Relaxed structures: P63/mmc Zr(10-10) on R3m NiS(11-20)

4 cells of Zr(10-10) on 4 of NiS(11-20), with [1-21-3] along [0001]; the film is strained by +2.9% and −0.4% in the plane and −0.8% along its normal. The learned potential PET-MAD placed the film on the substrate, for up to three pairs of terminations. DFT then relaxed up to 6 Å on each side of the interface, with the rest of the substrate held and the rest of the film rigid, and the same atoms of each slab alone.

The interface (Ni36S36Zr40), relaxed in r2SCAN+rVV10:
112
Lattice="-6.2352 0 0 -1.0392 -10.9366 0 0 0 40.32" pbc="T T F"
S -6.166 -10.261 7.144
S -3.049 -10.261 7.144
S -4.088 -4.793 7.144
S -0.97 -4.793 7.144
Ni -5.681 -6.23 7.777
Ni -2.564 -6.23 7.777
Ni -3.603 -0.761 7.777
Ni -0.485 -0.761 7.777
S -4.139 -7.402 8.697
S -1.021 -7.402 8.697
S -5.178 -1.934 8.697
S -2.06 -1.934 8.697
Ni -4.278 -9.557 8.899
Ni -1.16 -9.557 8.899
Ni -5.317 -4.088 8.899
Ni -2.199 -4.088 8.899
Ni -5.187 -6.136 10.242
Ni -2.069 -6.136 10.242
Ni -6.226 -0.667 10.242
Ni -3.109 -0.667 10.242
S -5.815 -9.99 10.463
S -2.697 -9.99 10.463
S -3.736 -4.522 10.463
S -0.619 -4.522 10.463
S -4.75 -7.282 12.046
S -1.632 -7.282 12.046
S -5.789 -1.814 12.046
S -2.671 -1.814 12.046
Ni -6.239 -8.922 12.393
Ni -3.121 -8.922 12.393
Ni -4.16 -3.454 12.393
Ni -1.043 -3.454 12.393
S -4.75 -10.042 13.639
S -1.632 -10.042 13.639
Ni -6.239 -6.763 13.639
Ni -3.121 -6.763 13.639
S -5.789 -4.574 13.639
S -2.671 -4.574 13.639
Ni -4.16 -1.295 13.639
Ni -1.043 -1.295 13.639
Ni -6.239 -8.922 14.886
Ni -3.121 -8.922 14.886
Ni -4.16 -3.454 14.886
Ni -1.043 -3.454 14.886
S -1.609 -7.286 15.197
S -5.785 -1.819 15.216
S -2.657 -1.805 15.236
S -4.751 -7.3 15.269
S -5.848 -10.105 16.708
S -3.657 -4.771 16.728
S -0.532 -4.398 16.869
S -2.832 -9.753 17.03
Ni -1.886 -6.081 16.964
Ni -5.284 -6.14 17.059
Ni -0.078 -0.688 17.066
Ni -3.076 -0.631 17.099
Ni -0.955 -9.432 18.213
Ni -5.018 -3.993 18.201
Ni -2.2 -3.947 18.159
S -6.822 -7.312 18.305
S -4.693 -1.863 18.256
Ni -4.569 -9.436 18.368
S -1.625 -1.846 18.382
Ni -6.194 -0.806 19.505
Ni -5.508 -6.202 19.647
Ni -3.203 -0.885 19.612
S -3.815 -7.632 19.827
S -2.273 -4.775 20.139
Ni -1.693 -6.921 20.163
S -5.712 -10.424 20.306
S -5.522 -4.138 20.42
S -2.615 -10.519 20.497
Zr -1.468 -2.579 20.914
Zr -5.789 -8.224 21.334
Zr -3.858 -5.673 21.75
Zr -2.586 -8.434 22.205
Zr -0.695 -5.497 22.222
Zr -4.622 -2.762 22.305
Zr -6.154 -0.257 22.296
Zr -3.127 -0.175 22.463
Zr -1.264 -1.829 24.226
Zr -6.397 -9.486 24.33
Zr -4.721 -7.081 24.253
Zr -2.885 -4.265 24.322
Zr -1.628 -6.944 25.008
Zr -5.93 -4.292 24.996
Zr -3.279 -9.795 25.09
Zr -4.279 -1.468 25.105
Zr -5.596 -8.382 26.993
Zr -3.778 -5.648 26.993
Zr -1.959 -2.914 26.993
Zr -0.14 -0.18 26.993
Zr -2.479 -8.38 27.893
Zr -0.66 -5.646 27.893
Zr -5.077 -2.912 27.893
Zr -3.258 -0.178 27.893
Zr -6.505 -9.745 29.786
Zr -4.686 -7.011 29.786
Zr -2.868 -4.277 29.786
Zr -1.049 -1.543 29.786
Zr -3.39 -9.742 30.607
Zr -1.571 -7.008 30.607
Zr -5.988 -4.274 30.607
Zr -4.169 -1.54 30.607
Zr -5.607 -8.386 32.449
Zr -3.788 -5.651 32.449
Zr -1.969 -2.917 32.449
Zr -0.151 -0.183 32.449
Zr -2.497 -8.377 33.213
Zr -0.678 -5.643 33.213
Zr -5.095 -2.909 33.213
Zr -3.276 -0.175 33.213

The strained slab of P63/mmc Zr(10-10) alone (Zr40), relaxed in r2SCAN+rVV10:
40
Lattice="-6.2352 0 0 -1.0392 -10.9366 0 0 0 25.6" pbc="T T F"
Zr -5.419 -8.321 6.947
Zr -3.868 -5.789 6.944
Zr -1.778 -2.852 6.944
Zr -0.229 -0.32 6.946
Zr -2.4 -8.432 7.757
Zr -0.64 -5.678 7.756
Zr -4.997 -2.965 7.757
Zr -3.237 -0.211 7.756
Zr -6.456 -9.794 9.597
Zr -4.636 -7.059 9.633
Zr -2.818 -4.325 9.597
Zr -0.999 -1.592 9.633
Zr -3.335 -9.793 10.468
Zr -1.516 -7.06 10.478
Zr -5.933 -4.325 10.469
Zr -4.115 -1.591 10.479
Zr -5.545 -8.429 12.361
Zr -3.727 -5.695 12.361
Zr -1.908 -2.961 12.361
Zr -0.09 -0.227 12.361
Zr -2.428 -8.427 13.261
Zr -0.61 -5.693 13.261
Zr -5.026 -2.959 13.261
Zr -3.208 -0.225 13.261
Zr -6.454 -9.793 15.155
Zr -4.635 -7.058 15.155
Zr -2.817 -4.324 15.155
Zr -0.998 -1.59 15.155
Zr -3.339 -9.789 15.975
Zr -1.521 -7.055 15.975
Zr -5.937 -4.321 15.975
Zr -4.119 -1.587 15.975
Zr -5.556 -8.433 17.817
Zr -3.737 -5.699 17.817
Zr -1.919 -2.965 17.817
Zr -0.1 -0.231 17.817
Zr -2.446 -8.425 18.582
Zr -0.628 -5.691 18.582
Zr -5.044 -2.956 18.582
Zr -3.226 -0.222 18.582

The interface (Ni36S36Zr40), relaxed in r2SCAN+rVV10:
112
Lattice="-6.2352 0 0 -1.0392 -10.9366 0 0 0 40.32" pbc="T T F"
S -4.1 -10.03 7.07
S -0.982 -10.03 7.07
S -5.139 -4.561 7.07
S -2.022 -4.561 7.07
Ni -6.735 -6.003 7.83
Ni -3.618 -6.003 7.83
Ni -4.657 -0.535 7.83
Ni -1.539 -0.535 7.83
Ni -5.58 -9.172 8.455
Ni -2.462 -9.172 8.455
Ni -3.501 -3.703 8.455
Ni -0.384 -3.703 8.455
S -5.197 -7.117 8.78
S -2.079 -7.117 8.78
S -6.236 -1.648 8.78
S -3.119 -1.648 8.78
S -5.711 -9.992 10.468
S -2.593 -9.992 10.468
S -3.632 -4.524 10.468
S -0.515 -4.524 10.468
Ni -5.229 -6.188 10.804
Ni -2.112 -6.188 10.804
Ni -6.269 -0.72 10.804
Ni -3.151 -0.72 10.804
Ni -4.16 -9.497 12.036
Ni -1.043 -9.497 12.036
S -6.828 -7.308 12.036
S -3.71 -7.308 12.036
Ni -5.199 -4.029 12.036
Ni -2.082 -4.029 12.036
S -4.75 -1.84 12.036
S -1.632 -1.84 12.036
Ni -5.199 -6.188 13.283
Ni -2.082 -6.188 13.283
Ni -6.239 -0.72 13.283
Ni -3.121 -0.72 13.283
S -5.789 -10.017 13.63
S -2.671 -10.017 13.63
S -3.71 -4.548 13.63
S -0.593 -4.548 13.63
S -4.742 -7.369 15.146
S -2.617 -1.885 15.136
S -1.637 -7.243 15.241
S -5.739 -1.766 15.181
Ni -3.112 -8.931 15.527
Ni -4.135 -3.459 15.506
Ni -0.959 -3.426 15.476
Ni -6.329 -8.922 15.563
Ni -6.177 -6.749 16.705
S -5.734 -4.583 16.697
Ni -4.011 -1.292 16.714
S -4.88 -10.06 16.847
Ni -3.205 -6.817 16.789
Ni -0.976 -1.318 16.765
S -1.746 -10.047 16.875
S -2.717 -4.636 16.863
Ni -0.994 -3.553 17.925
Ni -3.33 -8.953 18.049
Ni -4.147 -3.45 18.012
Ni -6.417 -8.923 18.073
S -2.439 -1.937 18.345
S -4.847 -7.318 18.448
S -5.556 -1.705 18.373
S -1.823 -7.309 18.551
Ni -2.597 -5.312 19.098
Ni -4.172 -0.157 19.122
S -6.644 -4.633 19.759
S -3.428 -10.061 20.009
S -6.64 -9.566 20.36
Ni -5.522 -6.484 20.359
Ni -2.057 -1.25 20.35
S -3.578 -4.032 20.598
Zr -5.703 -2.441 20.734
Zr -3.176 -7.692 20.782
Zr -5.018 -10.869 21.83
Zr -1.524 -5.336 21.767
Zr -1.935 -10.667 22.162
Zr -6.266 -8.018 22.345
Zr -2.603 -2.561 22.44
Zr -4.643 -5.316 22.51
Zr -2.422 -6.87 24.14
Zr -5.137 -1.475 24.072
Zr -4.064 -9.361 24.219
Zr -0.54 -3.978 24.324
Zr -0.936 -9.523 25.049
Zr -5.513 -6.722 25.147
Zr -3.618 -4.06 25.118
Zr -1.955 -1.197 25.074
Zr -5.084 -10.848 26.989
Zr -3.265 -8.114 26.989
Zr -1.447 -5.38 26.989
Zr -5.863 -2.646 26.989
Zr -1.967 -10.846 27.889
Zr -6.383 -8.112 27.889
Zr -4.565 -5.378 27.889
Zr -2.746 -2.644 27.889
Zr -4.174 -9.477 29.783
Zr -2.355 -6.743 29.783
Zr -0.537 -4.009 29.783
Zr -4.953 -1.275 29.783
Zr -1.059 -9.474 30.603
Zr -5.475 -6.74 30.603
Zr -3.657 -4.006 30.603
Zr -1.838 -1.272 30.603
Zr -5.094 -10.852 32.445
Zr -3.276 -8.118 32.445
Zr -1.457 -5.384 32.445
Zr -5.874 -2.65 32.445
Zr -1.985 -10.844 33.21
Zr -6.401 -8.11 33.21
Zr -4.583 -5.375 33.21
Zr -2.764 -2.641 33.21

The interface (Ni36S36Zr40), relaxed in r2SCAN+rVV10:
112
Lattice="-6.2352 0 0 -1.0392 -10.9366 0 0 0 40.32" pbc="T T F"
S -5.509 -7.311 7.175
S -2.392 -7.311 7.175
S -3.431 -1.843 7.175
S -0.313 -1.843 7.175
Ni -3.978 -8.627 7.828
Ni -0.861 -8.627 7.828
Ni -5.018 -3.159 7.828
Ni -1.9 -3.159 7.828
S -5.582 -9.979 8.728
S -2.464 -9.979 8.728
S -6.621 -4.511 8.728
S -3.503 -4.511 8.728
Ni -5.331 -6.294 9.144
Ni -2.213 -6.294 9.144
Ni -3.253 -0.825 9.144
Ni -0.135 -0.825 9.144
Ni -4.096 -9.51 10.391
Ni -0.979 -9.51 10.391
S -6.91 -7.311 10.427
S -3.792 -7.311 10.427
Ni -5.136 -4.042 10.391
Ni -2.018 -4.042 10.391
S -4.831 -1.842 10.427
S -1.714 -1.842 10.427
Ni -5.236 -6.175 11.639
Ni -2.119 -6.175 11.639
Ni -6.276 -0.707 11.639
Ni -3.158 -0.707 11.639
S -5.789 -10.017 11.988
S -2.671 -10.017 11.988
S -3.71 -4.548 11.988
S -0.593 -4.548 11.988
S -4.75 -7.282 13.537
S -1.632 -7.282 13.537
S -5.789 -1.814 13.537
S -2.671 -1.814 13.537
Ni -6.239 -8.922 13.884
Ni -3.121 -8.922 13.884
Ni -4.16 -3.454 13.884
Ni -1.043 -3.454 13.884
S -4.709 -10.038 15.066
Ni -6.199 -6.767 15.134
Ni -3.041 -6.743 15.14
Ni -4.175 -1.283 15.099
Ni -1.038 -1.302 15.125
S -1.637 -10.043 15.163
S -5.819 -4.558 15.151
S -2.741 -4.567 15.219
Ni -6.109 -8.925 16.343
Ni -3.102 -8.883 16.376
Ni -1.155 -3.468 16.385
Ni -4.231 -3.393 16.436
S -4.591 -7.174 16.678
S -2.672 -1.773 16.699
S -1.461 -7.38 16.788
S -5.873 -1.863 16.828
S -5.693 -10.28 18.046
S -0.775 -4.667 18.238
Ni -5.144 -5.95 18.369
Ni -2.803 -0.572 18.515
Ni -0.204 -0.475 18.461
S -2.749 -9.582 18.602
Ni -1.262 -6.703 18.899
S -4.128 -4.064 18.901
Ni -6.081 -2.924 19.326
Ni -7.03 -9.237 19.493
Ni -4.62 -9.463 19.843
S -5.581 -7.528 19.821
S -1.911 -2.026 19.87
Ni -2.071 -4.266 19.968
S -5.601 -1.001 20.519
S -2.739 -6.433 20.553
Zr -5.563 -5.186 20.918
Zr -2.687 -10.637 21.116
Zr -3.856 -2.6 21.264
Zr -1.075 -7.974 21.7
Zr -4.176 -7.906 22.178
Zr -0.68 -2.581 22.16
Zr -5.828 -10.598 22.392
Zr -2.32 -5.131 22.599
Zr -4.69 -3.914 24.048
Zr -2.134 -9.451 24.107
Zr -2.78 -1.185 24.123
Zr -6.324 -6.548 24.185
Zr -5.198 -9.337 25.043
Zr -5.888 -1.146 24.992
Zr -3.236 -6.631 25.055
Zr -1.507 -3.872 25.166
Zr -2.914 -10.718 26.924
Zr -1.095 -7.984 26.924
Zr -5.512 -5.249 26.924
Zr -3.693 -2.515 26.924
Zr -6.032 -10.716 27.825
Zr -4.213 -7.981 27.825
Zr -2.395 -5.247 27.825
Zr -0.576 -2.513 27.825
Zr -2.004 -9.347 29.718
Zr -6.421 -6.612 29.718
Zr -4.602 -3.878 29.718
Zr -2.783 -1.144 29.718
Zr -5.124 -9.343 30.538
Zr -3.306 -6.609 30.538
Zr -1.487 -3.875 30.538
Zr -5.904 -1.141 30.538
Zr -2.924 -10.721 32.381
Zr -1.106 -7.987 32.381
Zr -5.522 -5.253 32.381
Zr -3.704 -2.519 32.381
Zr -6.05 -10.713 33.145
Zr -4.231 -7.979 33.145
Zr -2.413 -5.245 33.145
Zr -0.594 -2.511 33.145
